Relaxed structures: Pm-3m Fe4N(111) on Fm-3m K2Se(111)

1 cell of Fe4N(111) on 1 of K2Se(111), with [1-10] along [10-1]; the film is strained by +0.8% and +0.8% in the plane and −0.8% along its normal. The learned potential PET-MAD placed the film on the substrate, for up to three pairs of terminations. DFT then relaxed up to 6 Å on each side of the interface, with the rest of the substrate held and the rest of the film rigid, and the same atoms of each slab alone.

The interface (24 Fe, 10 K, 6 N and 5 Se atoms), relaxed in r2SCAN+rVV10:
45
Lattice="5.3996 0 0 -2.6998 4.6761 0 0 0 46.08" pbc="T T F"
K 2.698 1.564 6.96
Se 0 3.121 8.036
K 0.006 0.008 9.167
K 0 3.117 11.355
Se 0 0 12.457
K 2.7 1.559 13.559
K 0 0 15.764
Se 2.7 1.559 16.866
K 0 3.117 17.968
K 2.7 1.559 20.173
Se 0 3.117 21.275
K -0.002 0.011 22.259
K -0.009 3.184 24.726
Se -0.009 0.065 25.468
K 2.69 1.659 25.778
N 0.009 2.986 27.482
Fe 2.705 4.658 28.073
Fe 0.013 4.61 28.37
Fe -1.343 2.482 28.623
Fe 1.357 2.474 28.621
N 2.709 1.425 29.505
Fe 1.355 0.51 30.529
Fe 4.069 0.512 30.521
Fe 0.008 2.922 30.712
Fe 2.709 2.841 30.755
N 2.707 4.462 31.691
Fe 0.002 1.327 32.768
Fe 2.702 1.287 32.778
Fe -1.353 3.676 32.802
Fe 1.364 3.675 32.8
N 0.004 2.884 33.854
Fe 1.354 2.105 34.939
Fe 4.054 2.105 34.939
Fe 0.004 4.443 34.939
Fe 2.704 4.443 34.939
N 2.704 1.325 36.023
Fe 1.354 0.546 37.108
Fe 4.054 0.546 37.108
Fe 0.004 2.884 37.108
Fe 2.704 2.884 37.108
N 2.704 4.443 38.193
Fe 0.004 1.325 39.278
Fe 2.704 1.325 39.278
Fe -1.345 3.663 39.278
Fe 1.354 3.663 39.278

The strained slab of Pm-3m Fe4N(111) alone (24 Fe and 6 N atoms), relaxed in r2SCAN+rVV10:
30
Lattice="5.3996 0 0 -2.6998 4.6761 0 0 0 25.6" pbc="T T F"
N 0.013 3.136 6.914
Fe -1.301 2.37 7.903
Fe 1.325 2.379 7.914
Fe 0.017 4.655 7.904
Fe 0.009 0.019 8.238
N 2.712 1.576 8.974
Fe 1.383 0.804 10.141
Fe 4.05 0.803 10.128
Fe 0.015 3.134 10.112
Fe 2.717 3.113 10.142
N 0.01 0.019 11.21
Fe 0.006 1.578 12.279
Fe 2.708 1.579 12.295
Fe -1.344 3.919 12.283
Fe 1.358 3.92 12.28
N 0.007 3.139 13.342
Fe 0.007 0.021 14.427
Fe 2.707 0.021 14.427
Fe -1.343 2.359 14.427
Fe 1.357 2.359 14.427
N 2.707 1.58 15.512
Fe 1.357 0.801 16.597
Fe 4.056 0.801 16.597
Fe 0.007 3.139 16.597
Fe 2.707 3.139 16.597
N 0.007 0.021 17.682
Fe 0.007 1.58 18.766
Fe 2.707 1.58 18.766
Fe -1.343 3.918 18.766
Fe 1.357 3.918 18.766

The interface (24 Fe, 10 K, 6 N and 5 Se atoms), relaxed in r2SCAN+rVV10:
45
Lattice="5.3996 0 0 -2.6998 4.6761 0 0 0 50.4" pbc="T T F"
K 2.698 1.564 7.694
Se 0 3.121 8.77
K 0.006 0.008 9.901
K 0 3.117 12.089
Se 0 0 13.192
K 2.7 1.559 14.294
K 0 0 16.498
Se 2.7 1.559 17.6
K 0 3.117 18.703
K 2.7 1.559 20.907
Se 0 3.117 22.009
K 2.694 4.668 23.008
K -0.136 3.032 25.416
Se 2.564 4.585 26.216
K 2.564 1.464 26.629
Fe 0.026 0.003 28.808
Fe 3.991 2.286 29.384
Fe 1.179 2.147 29.477
Fe -0.204 4.622 29.475
N 1.468 3.932 30.167
Fe 4.266 0.837 31.28
Fe 2.872 3.226 31.296
Fe 1.482 0.828 31.495
Fe 0.194 3.208 31.477
N -1.203 2.388 32.438
Fe 0.164 1.633 33.538
Fe 2.89 1.622 33.544
Fe -1.174 3.944 33.543
Fe 1.544 3.97 33.523
N 1.52 0.84 34.595
Fe 0.17 0.06 35.68
Fe 2.87 0.06 35.68
Fe -1.18 2.398 35.68
Fe 1.52 2.398 35.68
N 1.52 3.957 36.765
Fe 1.52 0.84 37.85
Fe 4.22 0.84 37.85
Fe 0.17 3.178 37.85
Fe 2.87 3.178 37.85
N -1.18 2.398 38.935
Fe 0.17 1.619 40.019
Fe 2.87 1.619 40.019
Fe -1.18 3.957 40.019
Fe 1.52 3.957 40.019
N 1.52 0.84 41.104

The strained slab of Pm-3m Fe4N(111) alone (24 Fe and 6 N atoms), relaxed in r2SCAN+rVV10:
30
Lattice="5.3996 0 0 -2.6998 4.6761 0 0 0 25.6" pbc="T T F"
Fe -0.051 1.657 6.962
Fe -1.473 4.136 6.96
Fe 1.455 4.182 7.001
Fe 2.705 1.779 7.098
N -0.012 3.327 7.88
Fe -0.02 0.206 9.083
Fe 2.67 0.182 9.072
Fe 1.302 2.549 9.071
Fe -1.355 2.554 9.075
N 2.664 1.761 10.133
Fe 1.316 0.984 11.209
Fe 4.002 0.983 11.206
Fe -0.039 3.319 11.201
Fe 2.658 3.312 11.204
N -0.044 0.2 12.258
Fe -0.044 1.758 13.342
Fe 2.656 1.758 13.342
Fe -1.394 4.097 13.342
Fe 1.306 4.097 13.342
N -0.044 3.317 14.427
Fe -0.044 0.2 15.512
Fe 2.656 0.2 15.512
Fe -1.394 2.538 15.512
Fe 1.306 2.538 15.512
N 2.656 1.758 16.597
Fe 1.306 0.979 17.682
Fe 4.006 0.979 17.682
Fe -0.044 3.317 17.682
Fe 2.656 3.317 17.682
N -0.044 0.2 18.766
